Relaxed crystal structures

TiBeP (Pnma), relaxed in r2SCAN:
{"group": "Pnma", "cell": {"a": 5.79, "b": 3.508, "c": 7.006}, "sites": [["Ti", "4c", 0.0243, 0.25, 0.1779], ["Be", "4c", 0.1629, 0.25, 0.5778], ["P", "4c", 0.2787, 0.25, 0.8862]]}

TiCrP (Pnma), relaxed in r2SCAN:
{"group": "Pnma", "cell": {"a": 6.113, "b": 3.569, "c": 7.341}, "sites": [["Ti", "4c", 0.0341, 0.25, 0.1725], ["Cr", "4c", 0.1369, 0.25, 0.5547], ["P", "4c", 0.2574, 0.25, 0.8621]]}
